Relaxed structures from a DFT study of CHCHCHCO adsorbed on Rh(211)

They can include metastable forms and reference structures, such as a clean host or a free molecule. Learned potentials proposed many of the starting structures, and made any amorphous part.

A slab (C4H3ORh72), relaxed in rev-vdW-DF2 with the first 36 atoms held:
80
Lattice="10.4379 0 0 -2.0876 10.227 0 0 0 25" pbc="T T F"
Rh 9.394 0.852 6
Rh 7.307 2.557 6
Rh 5.219 4.261 6
Rh 3.131 5.966 6
Rh 1.044 7.67 6
Rh -1.044 9.375 6
Rh 3.479 0 6.778
Rh 1.392 1.704 6.778
Rh -0.696 3.409 6.778
Rh 7.654 5.114 6.778
Rh 5.567 6.818 6.778
Rh 3.479 8.523 6.778
Rh 5.915 0.852 7.556
Rh 3.827 2.557 7.556
Rh 1.74 4.261 7.556
Rh -0.348 5.966 7.556
Rh 8.002 7.67 7.556
Rh 5.915 9.375 7.556
Rh 0 0 8.334
Rh 8.35 1.704 8.334
Rh 6.263 3.409 8.334
Rh 4.175 5.114 8.334
Rh 2.088 6.818 8.334
Rh 0 8.523 8.334
Rh 2.436 0.852 9.112
Rh 0.348 2.557 9.112
Rh 8.698 4.261 9.112
Rh 6.611 5.966 9.112
Rh 4.523 7.67 9.112
Rh 2.436 9.375 9.112
Rh 6.959 0 9.89
Rh 4.871 1.704 9.89
Rh 2.783 3.409 9.89
Rh 0.696 5.114 9.89
Rh -1.392 6.818 9.89
Rh 6.959 8.523 9.89
Rh 7.302 2.548 10.639
Rh -1.055 9.363 10.643
Rh 9.377 0.837 10.652
Rh 5.202 4.248 10.655
Rh 3.119 5.945 10.652
Rh 1.037 7.657 10.654
Rh 1.371 1.682 11.402
Rh 9.727 3.387 11.4
Rh 7.636 5.091 11.395
Rh 5.532 6.779 11.409
Rh 3.458 8.488 11.401
Rh 1.381 10.202 11.415
Rh 5.898 0.836 12.185
Rh 3.83 2.557 12.174
Rh 1.744 4.263 12.182
Rh -0.342 5.961 12.185
Rh 8.005 7.67 12.171
Rh 5.907 9.37 12.174
Rh 10.435 0.003 13.021
Rh 8.33 1.708 13.021
Rh 6.268 3.405 12.998
Rh -0.025 8.529 12.99
Rh 2.093 6.839 13.143
Rh 4.21 5.128 13.188
Rh 2.411 0.858 13.701
Rh 0.303 2.531 13.7
Rh 8.681 4.244 13.703
Rh 6.645 5.972 13.704
Rh 4.577 7.699 13.719
Rh 2.414 9.395 13.761
Rh 4.852 1.67 14.415
Rh 9.011 6.785 14.413
Rh 6.958 8.505 14.415
Rh 4.864 10.223 14.418
Rh 2.724 3.323 14.474
Rh 0.641 5.051 14.461
C 2.099 7.123 15.096
C 4.104 4.739 15.163
H 5.021 4.364 15.638
O 2.031 8.29 15.563
C 1.92 5.923 15.922
C 2.978 4.932 16.02
H 1.361 6.103 16.852
H 3.031 4.438 17

A slab (C4H3ORh72), relaxed in rev-vdW-DF2 with the first 36 atoms held:
80
Lattice="10.4379 0 0 -2.0876 10.227 0 0 0 25" pbc="T T F"
Rh 9.394 0.852 6
Rh 7.307 2.557 6
Rh 5.219 4.261 6
Rh 3.131 5.966 6
Rh 1.044 7.67 6
Rh -1.044 9.375 6
Rh 3.479 0 6.778
Rh 1.392 1.704 6.778
Rh -0.696 3.409 6.778
Rh 7.654 5.114 6.778
Rh 5.567 6.818 6.778
Rh 3.479 8.523 6.778
Rh 5.915 0.852 7.556
Rh 3.827 2.557 7.556
Rh 1.74 4.261 7.556
Rh -0.348 5.966 7.556
Rh 8.002 7.67 7.556
Rh 5.915 9.375 7.556
Rh 0 0 8.334
Rh 8.35 1.704 8.334
Rh 6.263 3.409 8.334
Rh 4.175 5.114 8.334
Rh 2.088 6.818 8.334
Rh 0 8.523 8.334
Rh 2.436 0.852 9.112
Rh 0.348 2.557 9.112
Rh 8.698 4.261 9.112
Rh 6.611 5.966 9.112
Rh 4.523 7.67 9.112
Rh 2.436 9.375 9.112
Rh 6.959 0 9.89
Rh 4.871 1.704 9.89
Rh 2.783 3.409 9.89
Rh 0.696 5.114 9.89
Rh -1.392 6.818 9.89
Rh 6.959 8.523 9.89
Rh 3.124 5.959 10.639
Rh -1.053 9.362 10.643
Rh 9.383 0.843 10.654
Rh 7.289 2.54 10.653
Rh 5.21 4.242 10.656
Rh 1.032 7.651 10.652
Rh 1.37 1.689 11.415
Rh 9.713 3.381 11.401
Rh 7.623 5.071 11.41
Rh 5.549 6.795 11.395
Rh 3.461 8.503 11.4
Rh 1.375 10.202 11.402
Rh 5.916 0.857 12.182
Rh 3.828 2.559 12.175
Rh 1.729 4.241 12.185
Rh -0.351 5.956 12.174
Rh 8.002 7.672 12.171
Rh 5.91 9.379 12.184
Rh 4.172 5.117 12.998
Rh 2.096 6.799 13.021
Rh 0.004 8.52 13.021
Rh -2.075 10.203 12.99
Rh 8.373 1.713 13.143
Rh 6.272 3.444 13.192
Rh 2.447 0.829 13.701
Rh 8.718 4.319 13.719
Rh 6.61 6 13.705
Rh 4.511 7.649 13.703
Rh 2.42 9.325 13.7
Rh 0.375 2.54 13.76
Rh 2.756 3.383 14.415
Rh 0.695 5.105 14.418
Rh 9.03 6.814 14.415
Rh 6.934 8.48 14.413
Rh 4.799 1.626 14.474
Rh 4.822 10.159 14.46
C 8.656 1.774 15.096
C 5.917 3.254 15.168
O 9.814 1.941 15.562
H 5.367 4.076 15.648
C 7.518 1.352 15.921
C 6.333 2.187 16.021
H 7.809 0.838 16.849
H 5.839 2.135 17

A slab (C4H3ORh72), relaxed in rev-vdW-DF2 with the first 36 atoms held:
80
Lattice="10.4379 0 0 -2.0876 10.227 0 0 0 25" pbc="T T F"
Rh 9.394 0.852 6
Rh 7.307 2.557 6
Rh 5.219 4.261 6
Rh 3.131 5.966 6
Rh 1.044 7.67 6
Rh -1.044 9.375 6
Rh 3.479 0 6.778
Rh 1.392 1.704 6.778
Rh -0.696 3.409 6.778
Rh 7.654 5.114 6.778
Rh 5.567 6.818 6.778
Rh 3.479 8.523 6.778
Rh 5.915 0.852 7.556
Rh 3.827 2.557 7.556
Rh 1.74 4.261 7.556
Rh -0.348 5.966 7.556
Rh 8.002 7.67 7.556
Rh 5.915 9.375 7.556
Rh 0 0 8.334
Rh 8.35 1.704 8.334
Rh 6.263 3.409 8.334
Rh 4.175 5.114 8.334
Rh 2.088 6.818 8.334
Rh 0 8.523 8.334
Rh 2.436 0.852 9.112
Rh 0.348 2.557 9.112
Rh 8.698 4.261 9.112
Rh 6.611 5.966 9.112
Rh 4.523 7.67 9.112
Rh 2.436 9.375 9.112
Rh 6.959 0 9.89
Rh 4.871 1.704 9.89
Rh 2.783 3.409 9.89
Rh 0.696 5.114 9.89
Rh -1.392 6.818 9.89
Rh 6.959 8.523 9.89
Rh 9.382 0.837 10.643
Rh 3.121 5.946 10.643
Rh -1.058 9.357 10.649
Rh 7.284 2.545 10.661
Rh 5.205 4.242 10.65
Rh 1.044 7.641 10.685
Rh 1.375 1.681 11.401
Rh 9.72 3.385 11.392
Rh 7.621 5.075 11.418
Rh 5.542 6.787 11.402
Rh 3.464 8.507 11.399
Rh 1.37 10.202 11.399
Rh 5.909 0.865 12.183
Rh 3.823 2.547 12.175
Rh 1.732 4.253 12.169
Rh -0.356 5.965 12.179
Rh 7.995 7.664 12.174
Rh 5.917 9.386 12.169
Rh 10.423 0.001 13.017
Rh 8.346 1.722 13.008
Rh -0.002 8.517 13.018
Rh 4.183 5.161 13.097
Rh 2.107 6.858 13.059
Rh 6.254 3.452 13.156
Rh 2.403 0.8 13.688
Rh 0.311 2.523 13.69
Rh 8.741 4.276 13.702
Rh 6.641 6.006 13.728
Rh 4.559 7.734 13.703
Rh 2.429 9.413 13.708
Rh 0.637 5.048 14.445
Rh 9.027 6.81 14.421
Rh 6.951 8.517 14.42
Rh 4.863 10.209 14.412
Rh 4.83 1.661 14.491
Rh 2.67 3.274 14.475
C 3.42 5.228 14.928
O 2.442 6.114 15.136
C 6.053 3.241 15.153
H 6.98 2.924 15.652
C 4.961 3.474 16.042
C 3.805 4.328 15.987
H 3.238 4.426 16.922
H 5.102 3.031 17.038

A slab (C4H3ORh72), relaxed in rev-vdW-DF2 with the first 36 atoms held:
80
Lattice="10.4379 0 0 -2.0876 10.227 0 0 0 25" pbc="T T F"
Rh 9.394 0.852 6
Rh 7.307 2.557 6
Rh 5.219 4.261 6
Rh 3.131 5.966 6
Rh 1.044 7.67 6
Rh -1.044 9.375 6
Rh 3.479 0 6.778
Rh 1.392 1.704 6.778
Rh -0.696 3.409 6.778
Rh 7.654 5.114 6.778
Rh 5.567 6.818 6.778
Rh 3.479 8.523 6.778
Rh 5.915 0.852 7.556
Rh 3.827 2.557 7.556
Rh 1.74 4.261 7.556
Rh -0.348 5.966 7.556
Rh 8.002 7.67 7.556
Rh 5.915 9.375 7.556
Rh 0 0 8.334
Rh 8.35 1.704 8.334
Rh 6.263 3.409 8.334
Rh 4.175 5.114 8.334
Rh 2.088 6.818 8.334
Rh 0 8.523 8.334
Rh 2.436 0.852 9.112
Rh 0.348 2.557 9.112
Rh 8.698 4.261 9.112
Rh 6.611 5.966 9.112
Rh 4.523 7.67 9.112
Rh 2.436 9.375 9.112
Rh 6.959 0 9.89
Rh 4.871 1.704 9.89
Rh 2.783 3.409 9.89
Rh 0.696 5.114 9.89
Rh -1.392 6.818 9.89
Rh 6.959 8.523 9.89
Rh 1.038 7.672 10.648
Rh 9.384 0.843 10.653
Rh 7.295 2.542 10.661
Rh 5.214 4.244 10.653
Rh 3.119 5.951 10.652
Rh -1.05 9.368 10.65
Rh 1.371 1.687 11.396
Rh 9.714 3.388 11.414
Rh 7.638 5.079 11.418
Rh 5.556 6.781 11.411
Rh 3.467 8.497 11.398
Rh 1.381 10.214 11.392
Rh 5.909 0.854 12.18
Rh 3.823 2.554 12.181
Rh 1.728 4.27 12.204
Rh -0.346 5.989 12.162
Rh 7.991 7.65 12.181
Rh 5.919 9.372 12.171
Rh 8.351 1.696 13.027
Rh 4.151 5.14 12.987
Rh 2.079 6.822 13.032
Rh 0.011 8.527 13.025
Rh -2.082 10.218 13.037
Rh 6.245 3.391 13.16
Rh 2.42 0.824 13.691
Rh 0.383 2.526 13.688
Rh 8.726 4.228 13.748
Rh 4.52 7.676 13.695
Rh 2.433 9.368 13.696
Rh 6.6 5.966 13.806
Rh 6.923 8.52 14.424
Rh 4.848 10.182 14.414
Rh 4.836 1.579 14.478
Rh 2.784 3.404 14.454
Rh 0.713 5.068 14.457
Rh 9.027 6.875 14.474
C 5.719 3.987 14.996
O 4.624 3.59 15.582
C 6.669 4.881 15.642
C 9.195 5.25 15.619
C 8.07 4.373 15.774
H 8.2 3.424 16.318
H -0.331 5.036 16.264
H 6.278 5.471 16.486

A slab (C4H3ORh72), relaxed in rev-vdW-DF2 with the first 36 atoms held:
80
Lattice="10.4379 0 0 -2.0876 10.227 0 0 0 25" pbc="T T F"
Rh 9.394 0.852 6
Rh 7.307 2.557 6
Rh 5.219 4.261 6
Rh 3.131 5.966 6
Rh 1.044 7.67 6
Rh -1.044 9.375 6
Rh 3.479 0 6.778
Rh 1.392 1.704 6.778
Rh -0.696 3.409 6.778
Rh 7.654 5.114 6.778
Rh 5.567 6.818 6.778
Rh 3.479 8.523 6.778
Rh 5.915 0.852 7.556
Rh 3.827 2.557 7.556
Rh 1.74 4.261 7.556
Rh -0.348 5.966 7.556
Rh 8.002 7.67 7.556
Rh 5.915 9.375 7.556
Rh 0 0 8.334
Rh 8.35 1.704 8.334
Rh 6.263 3.409 8.334
Rh 4.175 5.114 8.334
Rh 2.088 6.818 8.334
Rh 0 8.523 8.334
Rh 2.436 0.852 9.112
Rh 0.348 2.557 9.112
Rh 8.698 4.261 9.112
Rh 6.611 5.966 9.112
Rh 4.523 7.67 9.112
Rh 2.436 9.375 9.112
Rh 6.959 0 9.89
Rh 4.871 1.704 9.89
Rh 2.783 3.409 9.89
Rh 0.696 5.114 9.89
Rh -1.392 6.818 9.89
Rh 6.959 8.523 9.89
Rh 9.378 0.842 10.644
Rh 7.287 2.545 10.648
Rh 5.212 4.258 10.644
Rh 1.029 7.655 10.64
Rh -1.053 9.366 10.646
Rh 3.108 5.959 10.68
Rh 1.38 1.678 11.406
Rh 9.722 3.384 11.397
Rh 7.634 5.094 11.405
Rh 5.545 6.799 11.399
Rh 3.463 8.504 11.404
Rh 1.36 10.2 11.423
Rh 5.915 0.855 12.175
Rh 3.814 2.542 12.175
Rh 1.741 4.248 12.181
Rh -0.346 5.949 12.161
Rh 7.994 7.662 12.166
Rh 5.937 9.374 12.193
Rh 8.348 1.708 13.011
Rh 6.252 3.403 13.03
Rh 4.171 5.103 13.029
Rh 2.133 6.834 13.044
Rh 8.346 10.219 13.017
Rh 0.058 8.494 13.091
Rh 0.338 2.609 13.702
Rh 8.669 4.224 13.694
Rh 6.554 5.951 13.699
Rh 4.567 7.682 13.713
Rh 2.489 9.412 13.714
Rh 2.385 0.817 13.848
Rh 4.827 1.677 14.418
Rh 2.773 3.376 14.421
Rh 0.654 5.06 14.442
Rh 8.94 6.702 14.438
Rh 4.868 10.215 14.42
Rh 7.027 8.528 14.488
C 0.71 0.233 14.946
C 0.251 7.795 14.955
O 1.268 6.999 15.233
H 0.246 1.125 15.433
C -1.663 9.28 15.768
C -0.785 8.13 15.903
H 8.194 9.488 16.679
H -0.753 7.633 16.881
